Relaxed structures from a DFT study of an O vacancy near the interface of amorphous HfO2 on amorphous InGa3Zn2O8

They can include metastable forms and reference structures, such as a clean host or a free molecule. Learned potentials proposed many of the starting structures, and made any amorphous part.

A reaction's end (Ga30HHf40In10O159Zn20, charge +1), relaxed in r2SCAN:
260
Lattice="11 0 0 0 11 0 0 0 25.96" pbc="T T T"
Ga 0.899 4.854 0.137
O 6.272 8.345 0.094
O 0.66 1.345 0.428
Ga 1.795 9.347 0.583
O 4.547 5.704 0.722
O 3.342 8.329 0.817
O 10.257 5.867 0.946
O 0.328 8.215 0.928
Zn 4.82 1.829 0.996
In 9.859 2.438 1.131
O 7.667 10.168 1.254
O 1.829 5.542 1.617
Zn 7.385 1.098 1.697
O 7.218 5.686 1.671
Zn 6.911 7.625 1.843
In 9.831 9.76 1.856
H 6.989 9.854 1.862
Ga 4.495 10.001 1.962
O 1.133 10.385 1.995
Zn 5.664 4.53 2.069
Ga 1.46 1.282 2.175
O 3.226 1.992 2.159
O 6.225 2.642 2.178
Ga 0.531 6.779 2.261
O 8.822 7.856 2.319
O 0.671 3.046 2.42
O 9.402 0.815 2.462
Ga 8.92 5.55 2.534
In 3.487 6.784 2.453
O 8.961 3.668 2.601
Zn 2.647 3.833 2.709
O 5.23 8.041 2.861
O 5.915 0.11 3.023
O 1.741 7.864 3.126
O 4.223 4.912 3.372
O 10.592 5.815 3.542
O 3.453 10.159 3.518
Zn 4.159 1.016 3.749
Zn 7.6 2.865 3.703
Ga 1.613 9.664 3.751
Ga 0.182 4.082 3.918
O 10.281 9.61 3.991
O 1.21 0.752 4.095
O 8.158 6.029 4.255
In 10.116 0.769 4.523
In 9.002 7.95 4.492
O 1.909 4.307 4.57
Ga 6.787 10.674 4.552
Ga 5.407 7.904 4.722
O 7.075 8.896 4.744
O 3.47 6.918 4.898
O 8.062 1.01 4.979
O 10.261 2.965 5.047
O 6.585 3.576 5.105
Ga 3.479 5.069 5.181
O 3.696 2.009 5.261
Ga 7.202 5.205 5.557
O 1.633 9.309 5.598
O 5.895 6.456 5.721
O 5.885 0.282 6.027
In 1.931 1.261 6.038
Zn 5.069 2.906 6.207
Ga 2.767 8.025 6.171
O 9.73 7.892 6.443
O 4.575 8.706 6.373
O 10.835 0.323 6.562
Zn 0.009 9.31 6.666
Ga 7.494 1.144 6.816
Ga 10.451 3.396 6.823
O 4.082 4.54 6.854
Ga 4.756 10.39 7.145
O 1.071 2.663 7.325
O 10.539 5.146 7.309
O 7.943 5.197 7.27
O 3.042 0.027 7.406
Zn 5.668 7.239 7.426
O 9.102 2.308 7.592
O 6.327 2.352 7.598
Ga 9.124 6.621 7.629
O 2.025 7.441 7.739
O 8.33 10.753 7.798
Ga 9.959 0.601 8.232
O 7.414 7.649 8.245
Zn 0.93 5.879 8.301
O 5.79 10.414 8.649
In 7.706 3.625 8.69
O 0.38 9.837 8.661
Ga 4.211 4.673 8.792
O 4.55 6.659 8.891
Ga 7.455 9.422 8.872
Ga 2.195 10.342 8.904
Zn 1.775 2.665 9.036
Zn 5.473 1.554 9.199
O 3.776 2.873 9.155
O 10.206 6.911 9.218
Ga 2.859 7.396 9.47
O 6.017 4.627 9.607
O 2.375 5.47 9.615
O 3.467 9.186 9.571
O 1.951 0.779 9.98
Ga 10.721 8.7 10.022
O 9.926 1.011 10.059
O 7.194 2.05 10.089
O 8.948 9.338 10.143
In 6.331 6.649 10.198
O 8.874 4.169 10.451
O 6.428 8.831 10.499
O 1.342 7.851 10.61
Ga 9.562 5.882 10.688
Ga 4.873 9.901 10.673
O 4.853 0.724 10.805
O 1.135 3.147 10.774
Ga 8.315 0.926 11.017
Zn 0.504 0.453 11.169
In 3.316 2.001 11.218
O 8.155 6.864 11.203
Ga 1.847 4.811 11.424
Zn 7.216 3.469 11.546
O 3.543 4.027 11.7
O 10.979 5.331 11.698
Ga 7.954 8.803 11.701
O 5.063 6.697 11.862
O 0.084 9.611 11.866
In 10.264 3.145 12.014
O 7.697 10.678 12.217
O 4.501 9.38 12.384
O 8.34 2.102 12.507
Ga 4.739 5.073 12.52
Ga 1.131 8.049 12.502
O 10.965 1.296 12.839
O 2.104 6.331 12.83
O 2.794 0.941 12.931
O 6.249 4.146 12.975
Zn 5.674 8.07 13.183
O 1.282 3.732 13.341
O 10.58 7.413 13.415
O 7.576 8.249 13.395
Zn 10.345 10.405 13.466
Zn 3.439 10.221 13.632
O 9.703 4.193 13.816
Hf 0.239 5.523 13.876
Hf 7.403 0.807 14.075
Hf 1.55 1.952 14.1
O 2.098 8.62 14.07
O 4.293 5.24 14.369
Zn 8.91 7.451 14.528
O 5.714 2.023 14.682
Hf 3.168 6.915 14.704
O 8.897 10.666 14.739
Hf 5.733 4.014 15.027
O 4.904 7.941 14.965
O 0.499 10.77 15.056
O 8.457 2.132 15.337
O 6.1 10.613 15.259
O 1.653 5.663 15.373
O 3.026 2.449 15.497
O 3.276 10.579 15.533
O 7.321 5.059 15.6
O 10.065 5.947 15.625
O 0.401 2.17 15.773
Hf 9.123 4.082 15.807
Hf 9.924 0.836 16.102
Hf 4.585 0.987 16.087
Hf 1.55 9.452 16.145
O 7.933 7.856 16.157
Hf 6.154 8.855 16.398
O 2.688 7.662 16.604
O 10.981 8.099 16.711
O 5.394 3.939 17.015
O 10.947 4.108 17.061
Hf 0.675 6.197 17.079
Hf 1.819 2.978 17.152
O 5.466 7.181 17.548
O 10.098 10.371 17.5
O 5.936 1.209 17.588
O 8.431 4.26 17.731
Hf 9.122 8.479 17.725
Hf 6.843 5.624 17.782
O 9.507 1.819 17.886
O 3.48 1.854 17.883
O 4.924 9.709 17.909
O 7.479 9.692 17.873
O 2.113 10.081 17.905
O 2.173 4.807 18.026
Hf 3.679 8.063 18.415
O 1.034 1.782 18.59
O 8.237 6.834 18.681
Hf 5.262 2.841 18.772
Hf 10.044 3.631 18.898
O 10.751 5.745 18.925
O 1.642 7.493 18.985
Hf 10.038 0.397 19.249
Hf 6.371 10.921 19.162
Hf 2.656 0.487 19.306
O 6.049 4.768 19.4
O 10.122 8.432 19.543
O 3.82 6.446 19.669
O 6.895 2.092 19.779
Hf 1.768 5.598 19.925
O 4.615 0.921 19.979
O 3.235 9.397 20.084
O 8.313 10.79 20.101
O 0.738 10.784 20.21
O 8.856 4.514 20.288
O 4.146 3.431 20.4
O 0.717 3.876 20.356
Hf 9.454 6.492 20.44
O 9.827 2.063 20.459
Hf 0.964 8.756 20.48
O 6.083 9.697 20.863
O 2.367 1.556 21.148
Hf 4.742 5.301 21.143
Hf 7.628 3.204 21.266
O 0.393 6.803 21.286
O 8.014 7.646 21.309
Hf 0.558 2.232 21.505
Hf 8.007 9.595 21.746
O 2.647 5.597 21.755
Hf 4.354 8.987 21.832
O 10.159 9.438 21.936
Hf 4.224 2.013 21.952
O 6.645 4.862 21.954
O 5.271 7.139 21.991
O 2.267 8.45 22.151
O 6.238 2.089 22.514
O 9.139 5.717 22.521
O 4.239 10.93 22.5
O 8.746 2.733 22.905
O 4.263 3.954 22.869
Hf 7.21 6.622 22.933
O 0.533 3.399 23.122
Hf 1.628 6.781 23.07
O 0.403 0.871 23.265
O 7.025 8.694 23.414
O 8.513 10.751 23.455
Hf 10.507 10.151 23.705
Hf 9.727 4.296 23.792
O 3.212 1.715 23.977
O 4.276 8.903 24.005
O 0.362 8.29 24.056
Hf 7.155 2.214 24.401
O 5.773 5.94 24.437
O 3.09 6.32 24.4
O 0.284 5.813 24.492
Hf 3.988 10.865 24.467
Hf 1.316 2.106 24.676
Hf 4.159 4.442 24.76
O 8.379 6.786 24.756
O 6.022 0.287 24.855
O 8.015 4.014 24.887
Hf 7.413 9.817 25.059
O 2.104 10.433 25.117
O 5.45 2.976 25.412
Hf 4.588 7.427 25.35
Hf 10.148 7.36 25.398
O 10.697 3.504 25.512
O 2.345 3.789 25.451
O 9.47 9.435 25.49
Zn 7.209 5.5 25.75
O 8.29 1.445 25.892

A reaction's end (Ga30HHf40In10O159Zn20, charge +1), relaxed in HSE06:
260
Lattice="11 0 0 0 11 0 0 0 25.96" pbc="T T T"
O 6.246 8.401 0.075
Ga 0.875 4.852 0.157
O 0.6 1.324 0.415
O 4.446 5.814 0.613
Ga 1.83 9.352 0.615
O 10.316 5.88 0.942
O 0.389 8.202 0.895
O 3.444 8.432 0.889
H 4.506 10.742 0.887
Zn 4.899 2.273 1.107
In 9.771 2.4 1.099
O 7.763 9.94 1.334
O 1.837 5.494 1.642
Zn 7.339 0.81 1.748
O 7.166 5.738 1.812
Zn 7.07 7.896 1.81
In 9.812 9.755 1.859
O 1.109 10.377 2.013
Ga 1.445 1.263 2.139
O 3.261 1.948 2.101
Ga 4.565 9.685 2.132
O 6.425 2.537 2.259
Ga 0.561 6.775 2.256
O 0.703 2.998 2.411
In 3.534 6.679 2.36
O 8.976 7.734 2.37
O 9.393 0.851 2.525
Ga 8.95 5.642 2.539
O 9.082 3.737 2.603
Zn 2.615 3.789 2.715
Zn 6.042 4.426 2.805
O 5.242 8.011 2.876
O 5.828 -0.001 3.013
O 1.818 7.834 3.077
O 4.218 4.848 3.38
O 10.653 5.815 3.549
O 3.423 10.118 3.514
Zn 4.135 0.957 3.693
Ga 1.608 9.61 3.743
Zn 7.94 2.707 3.794
Ga 0.122 4.047 3.854
O 10.303 9.595 3.978
O 1.248 0.749 4.112
O 8.268 6.026 4.332
In 9.055 7.943 4.527
Ga 6.787 10.623 4.5
In 10.173 0.704 4.55
O 1.867 4.223 4.581
Ga 5.426 7.858 4.736
O 7.099 8.856 4.711
O 6.593 3.696 4.825
O 3.488 6.863 4.907
O 8.076 0.957 4.974
O 10.197 2.945 5.026
O 3.765 1.99 5.211
Ga 3.411 5.027 5.172
Ga 7.267 5.212 5.576
O 1.621 9.233 5.576
O 5.934 6.431 5.728
O 5.906 0.219 5.992
In 1.995 1.307 6.009
Zn 5.149 2.941 6.095
Ga 2.775 7.98 6.152
O 4.58 8.673 6.353
O 9.748 7.887 6.476
O 10.849 0.3 6.576
Zn 0.052 9.287 6.714
Ga 7.475 1.054 6.814
Ga 10.465 3.38 6.8
O 4.107 4.507 6.815
Ga 4.761 10.358 7.119
O 1.09 2.652 7.294
O 10.549 5.121 7.308
O 7.971 5.154 7.276
O 3.051 0.009 7.367
Zn 5.677 7.215 7.429
O 6.37 2.358 7.505
O 9.126 2.296 7.589
Ga 9.142 6.599 7.637
O 2.042 7.415 7.728
O 8.347 10.719 7.789
Ga 9.951 0.608 8.215
O 7.424 7.621 8.232
Zn 0.927 5.875 8.307
O 5.817 10.412 8.599
In 7.729 3.591 8.692
O 0.419 9.806 8.675
Ga 4.229 4.657 8.759
O 4.551 6.638 8.886
Ga 7.465 9.389 8.861
Ga 2.219 10.343 8.888
Zn 1.784 2.655 9.023
O 3.788 2.869 9.139
Zn 5.467 1.571 9.157
O 10.212 6.882 9.227
Ga 2.862 7.382 9.458
O 6.032 4.622 9.552
O 2.381 5.453 9.605
O 3.48 9.176 9.55
O 1.957 0.777 9.958
O 9.91 0.975 10.04
Ga 10.738 8.687 10.03
O 7.182 2.039 10.067
O 8.956 9.301 10.13
In 6.323 6.622 10.204
O 8.871 4.151 10.456
O 6.427 8.818 10.469
O 1.359 7.833 10.609
O 4.83 0.709 10.747
Ga 9.557 5.862 10.695
Ga 4.877 9.89 10.665
O 1.122 3.139 10.755
Ga 8.31 0.931 11.01
Zn 0.498 0.444 11.14
In 3.318 1.986 11.21
O 8.143 6.845 11.175
Ga 1.842 4.793 11.406
Zn 7.236 3.471 11.56
O 3.529 4.003 11.698
O 10.979 5.316 11.696
Ga 7.95 8.8 11.678
O 5.072 6.665 11.863
O 0.093 9.596 11.852
In 10.282 3.141 12.042
O 7.697 10.679 12.201
O 4.528 9.38 12.375
O 8.352 2.098 12.493
Ga 4.714 5.053 12.531
Ga 1.136 8.029 12.498
O 10.979 1.285 12.816
O 2.106 6.31 12.83
O 2.8 0.938 12.918
O 6.217 4.114 12.972
Zn 5.685 8.054 13.18
O 1.264 3.705 13.343
O 10.589 7.397 13.4
O 7.591 8.238 13.362
Zn 10.37 10.415 13.462
Zn 3.45 10.213 13.619
O 9.699 4.199 13.813
Hf 0.249 5.514 13.873
Hf 7.408 0.801 14.087
Hf 1.552 1.923 14.109
O 2.104 8.616 14.051
O 4.292 5.24 14.374
Zn 8.911 7.451 14.522
O 5.721 2.022 14.709
Hf 3.169 6.92 14.708
O 8.917 10.684 14.732
Hf 5.732 4.013 15.04
O 4.909 7.938 14.957
O 0.517 10.797 15.058
O 8.462 2.132 15.339
O 6.112 10.618 15.266
O 1.65 5.679 15.377
O 3.019 2.437 15.494
O 3.287 10.581 15.519
O 7.317 5.056 15.596
O 10.064 5.949 15.613
O 0.391 2.189 15.769
Hf 9.122 4.089 15.808
Hf 9.927 0.848 16.115
Hf 4.583 0.988 16.105
O 7.938 7.894 16.145
Hf 1.561 9.462 16.145
Hf 6.15 8.857 16.412
O 2.697 7.688 16.592
O 10.978 8.114 16.704
O 5.398 3.948 17.027
Hf 1.81 2.995 17.147
O 10.935 4.118 17.062
Hf 0.655 6.205 17.079
O 5.465 7.181 17.543
O 10.068 10.386 17.514
O 5.923 1.211 17.612
O 8.426 4.27 17.723
Hf 9.109 8.496 17.728
Hf 6.831 5.615 17.8
O 9.501 1.828 17.901
O 3.472 1.878 17.879
O 4.916 9.706 17.913
O 7.456 9.687 17.896
O 2.099 10.123 17.886
O 2.154 4.827 18.018
Hf 3.675 8.067 18.416
O 1.031 1.813 18.577
O 8.223 6.844 18.674
Hf 5.248 2.846 18.794
Hf 10.036 3.642 18.906
O 10.735 5.755 18.92
O 1.636 7.499 18.96
Hf 6.347 10.926 19.188
Hf 10.001 0.405 19.274
Hf 2.623 0.521 19.309
O 6.046 4.769 19.418
O 10.111 8.437 19.534
O 3.813 6.469 19.677
O 6.865 2.104 19.817
Hf 1.75 5.612 19.917
O 4.584 0.946 19.976
O 3.209 9.41 20.06
O 8.282 10.797 20.118
O 0.721 10.787 20.186
O 8.836 4.521 20.281
O 4.14 3.463 20.413
O 0.693 3.899 20.358
Hf 9.426 6.511 20.436
O 9.826 2.071 20.478
Hf 0.956 8.764 20.45
O 6.062 9.727 20.91
O 2.328 1.604 21.143
Hf 4.723 5.338 21.172
Hf 7.585 3.257 21.288
O 0.379 6.823 21.256
O 7.996 7.671 21.32
Hf 0.527 2.285 21.54
O 2.623 5.612 21.738
Hf 4.312 9.012 21.831
Hf 7.977 9.614 21.796
O 10.112 9.472 21.923
Hf 4.185 2.055 21.961
O 6.622 4.904 21.975
O 5.258 7.181 22.023
O 2.239 8.467 22.12
O 6.197 2.125 22.547
O 9.127 5.729 22.498
O 4.189 10.969 22.475
O 4.236 4.003 22.876
O 8.673 2.822 22.955
Hf 7.231 6.65 22.972
Hf 1.597 6.8 23.048
O 0.444 3.425 23.165
O 0.405 0.88 23.278
O 7.164 8.68 23.526
O 8.501 10.811 23.481
Hf 10.481 10.164 23.685
Hf 9.641 4.38 23.891
O 3.171 1.751 23.965
O 0.351 8.293 24.011
O 4.264 8.96 23.97
O 3.087 6.387 24.34
Hf 7.134 2.203 24.416
Hf 3.989 10.914 24.439
O 0.299 5.816 24.492
O 5.8 5.973 24.458
Hf 1.273 2.14 24.683
Hf 4.114 4.526 24.765
O 8.457 6.546 24.792
O 5.978 0.33 24.895
O 8.009 3.929 25.064
Hf 7.457 9.919 25.191
O 2.17 10.463 25.195
Hf 4.616 7.471 25.311
O 5.429 3.059 25.405
Hf 10.171 7.364 25.383
O 9.505 9.387 25.433
O 10.673 3.503 25.549
O 2.323 3.811 25.453
O 8.23 1.295 25.903
Zn 7.107 5.421 25.888

A reaction's end (Ga30HHf40In10O159Zn20, charge +1), relaxed in HSE06:
260
Lattice="11 0 0 0 11 0 0 0 25.96" pbc="T T T"
Ga 0.966 4.773 0.147
O 3.266 8.214 0.317
O 4.548 5.714 0.357
O 0.594 1.203 0.536
Ga 1.803 9.459 0.533
H 3.94 8.879 0.647
O 10.49 5.916 0.948
O 0.274 8.428 0.99
In 9.814 2.348 1.127
Zn 5.005 2.25 1.174
O 7.646 9.84 1.307
O 1.948 5.46 1.585
Zn 7.405 0.788 1.743
Zn 6.956 7.742 1.732
O 7.205 5.637 1.831
In 9.65 9.636 1.924
In 3.719 6.606 2.045
O 1.675 10.375 2.124
Ga 1.553 1.256 2.218
O 3.385 1.939 2.192
O 6.584 2.61 2.213
Ga 4.798 9.877 2.195
Ga 0.711 6.758 2.26
O 0.8 3.006 2.407
O 8.862 7.641 2.376
O 9.395 0.788 2.51
O 9.218 3.747 2.639
Ga 8.993 5.657 2.595
Zn 2.676 3.785 2.76
O 5.254 7.885 2.827
Zn 6.072 4.4 2.893
O 2.096 7.794 2.873
O 5.976 0.182 3.083
O 4.249 4.902 3.367
O 10.744 5.851 3.531
Ga 2.066 9.476 3.723
Zn 4.22 0.969 3.812
Zn 8.009 2.729 3.82
Ga 0.142 4.045 3.831
O 3.844 9.984 3.923
O 10.04 9.596 4.005
O 1.272 0.793 4.136
O 8.367 5.948 4.41
In 10.201 0.66 4.544
O 1.891 4.241 4.597
In 8.89 7.944 4.574
Ga 6.83 10.657 4.592
Ga 5.252 7.895 4.708
O 6.972 8.871 4.73
O 6.608 3.696 4.841
O 8.122 0.996 5.026
O 10.226 2.951 5.028
O 3.461 6.921 5.011
Ga 3.414 5.091 5.165
O 3.771 2.033 5.273
O 1.571 9.127 5.474
Ga 7.232 5.233 5.6
O 5.943 6.492 5.689
In 1.982 1.361 6.021
O 5.931 0.27 6.062
Zn 5.152 2.983 6.139
Ga 2.759 8.012 6.274
O 9.685 7.909 6.498
O 4.552 8.682 6.474
O 10.86 0.296 6.58
Zn 0.014 9.294 6.637
Ga 10.451 3.395 6.801
O 4.124 4.56 6.819
Ga 7.52 1.124 6.856
Ga 4.75 10.394 7.139
O 1.072 2.68 7.316
O 7.921 5.19 7.31
O 3.006 10.994 7.35
O 10.508 5.128 7.355
Zn 5.663 7.23 7.411
O 6.375 2.408 7.537
O 9.124 2.297 7.604
Ga 9.114 6.616 7.66
O 1.961 7.479 7.811
O 8.334 10.738 7.824
Ga 9.973 0.571 8.238
O 7.386 7.643 8.273
Zn 0.883 5.896 8.354
In 7.736 3.62 8.708
O 0.368 9.844 8.678
O 5.775 10.456 8.654
Ga 4.234 4.681 8.76
O 4.522 6.647 8.887
Ga 7.436 9.419 8.884
Ga 2.183 10.356 8.887
Zn 1.766 2.681 9.039
O 3.772 2.902 9.149
Zn 5.46 1.599 9.174
O 10.178 6.909 9.253
Ga 2.843 7.402 9.506
O 6.026 4.637 9.596
O 2.345 5.484 9.637
O 3.443 9.203 9.58
O 1.945 0.797 9.961
Ga 10.711 8.712 10.039
O 9.906 0.995 10.056
O 7.184 2.053 10.064
In 6.303 6.659 10.194
O 8.932 9.321 10.155
O 8.862 4.177 10.474
O 6.402 8.85 10.494
O 1.324 7.861 10.639
Ga 9.529 5.894 10.721
Ga 4.856 9.94 10.658
O 4.832 0.763 10.79
O 1.088 3.156 10.766
Ga 8.304 0.948 11.017
Zn 0.494 0.467 11.159
In 3.295 2.009 11.224
O 8.11 6.865 11.209
Ga 1.806 4.809 11.412
Zn 7.182 3.489 11.528
O 3.486 4.021 11.726
O 10.959 5.348 11.71
Ga 7.923 8.819 11.697
O 5.017 6.706 11.836
O 0.066 9.623 11.877
In 10.237 3.169 12.034
O 7.693 10.701 12.214
O 4.496 9.43 12.371
O 8.297 2.129 12.499
Ga 4.675 5.097 12.516
Ga 1.098 8.056 12.519
O 10.91 1.31 12.819
O 2.726 0.944 12.909
O 6.186 4.16 12.941
O 2.075 6.337 12.866
Zn 5.633 8.085 13.155
O 1.221 3.719 13.349
O 10.554 7.416 13.425
O 7.539 8.264 13.382
Zn 10.307 10.439 13.461
Zn 3.411 10.238 13.622
O 9.662 4.24 13.804
Hf 0.234 5.531 13.884
Hf 7.367 0.84 14.069
Hf 1.484 1.931 14.104
O 2.07 8.635 14.074
O 4.28 5.276 14.37
Zn 8.86 7.443 14.51
O 5.664 2.047 14.679
Hf 3.142 6.941 14.735
O 8.86 10.704 14.74
O 4.868 7.981 14.942
Hf 5.729 4.042 14.993
O 0.469 10.823 15.064
O 8.412 2.161 15.33
O 6.066 10.655 15.257
O 1.642 5.65 15.405
O 2.942 2.426 15.496
O 3.252 10.595 15.529
O 7.308 5.1 15.552
O 10.066 5.962 15.632
O 0.301 2.232 15.751
Hf 9.105 4.109 15.793
Hf 9.869 0.861 16.11
Hf 4.543 1.018 16.099
O 7.888 7.888 16.147
Hf 1.528 9.48 16.137
Hf 6.12 8.901 16.378
O 2.639 7.691 16.616
O 10.957 8.122 16.735
O 5.369 3.979 16.97
Hf 1.752 3.001 17.137
O 10.912 4.133 17.092
Hf 0.669 6.237 17.082
O 5.396 7.249 17.502
O 10.024 10.394 17.509
O 5.898 1.264 17.593
O 8.362 4.286 17.686
Hf 6.791 5.695 17.723
Hf 9.073 8.507 17.718
O 9.409 1.819 17.9
O 3.429 1.921 17.88
O 7.415 9.714 17.88
O 4.874 9.812 17.888
O 2.027 10.141 17.888
O 2.149 4.82 18.1
O 0.954 1.811 18.545
Hf 3.696 8.215 18.458
O 8.191 6.861 18.647
Hf 5.21 2.918 18.753
Hf 9.934 3.608 18.878
O 10.687 5.752 18.911
O 1.762 7.407 19.066
Hf 6.317 10.984 19.17
Hf 9.94 0.395 19.272
Hf 2.565 0.562 19.319
O 5.87 4.937 19.305
O 10.109 8.414 19.51
O 6.833 2.167 19.786
O 4.562 1.012 19.942
Hf 1.539 5.463 19.953
O 3.07 9.58 20.046
O 4.357 7.295 20.127
O 8.235 10.777 20.127
O 8.744 4.517 20.214
O 0.631 10.819 20.245
O 4.117 3.55 20.368
O 0.519 3.832 20.422
Hf 9.373 6.476 20.415
Hf 0.949 8.755 20.433
O 9.71 2.051 20.493
O 6.03 9.695 20.873
O 2.276 1.672 21.112
Hf 4.791 5.419 21.142
Hf 7.645 3.169 21.313
O 0.324 6.776 21.269
O 7.919 7.569 21.294
Hf 0.437 2.164 21.606
O 2.682 5.708 21.55
Hf 4.283 8.88 21.678
O 6.659 4.874 21.848
Hf 7.902 9.527 21.774
Hf 4.187 2.081 21.883
O 10.031 9.351 21.933
O 2.193 8.437 22.077
O 4.141 10.964 22.325
O 6.22 2.1 22.532
O 9.175 5.592 22.46
O 5.213 7.069 22.507
O 4.266 4.014 22.788
O 8.741 2.738 22.976
Hf 7.354 6.492 23.013
Hf 1.589 6.764 23.01
O 0.496 3.306 23.21
O 0.341 0.776 23.316
O 8.39 10.766 23.444
O 7.224 8.526 23.519
Hf 10.367 10.076 23.673
O 4.224 8.986 23.816
O 3.215 1.796 23.868
Hf 9.701 4.307 23.947
O 0.431 8.286 24.076
O 3.092 6.18 24.199
Hf 4.027 10.918 24.269
Hf 7.217 2.058 24.404
O 5.998 5.64 24.383
O 0.349 5.758 24.473
Hf 4.14 4.301 24.725
Hf 4.762 7.268 24.746
Hf 1.328 1.95 24.753
O 8.598 6.348 24.789
O 5.959 0.233 24.863
O 8.099 3.765 25.118
Hf 7.369 9.766 25.192
O 2.214 10.69 25.188
O 9.389 9.239 25.341
O 5.486 2.897 25.388
Hf 10.226 7.311 25.414
O 2.361 3.643 25.499
O 10.748 3.424 25.584
O 8.28 1.174 25.907
Zn 7.096 5.193 25.947
O 6.201 8.184 25.891
